Relaxed crystal structures

Th5Sb3 (P4/mmm), relaxed in r2SCAN:
{"group": "P4/mmm", "cell": {"a": 4.601, "c": 11.858}, "sites": [["Th", "2e", 0, 0.5, 0.5], ["Th", "1a", 0, 0, 0], ["Th", "2h", 0.5, 0.5, 0.2591], ["Sb", "1c", 0.5, 0.5, 0], ["Sb", "2g", 0, 0, 0.2874]]}
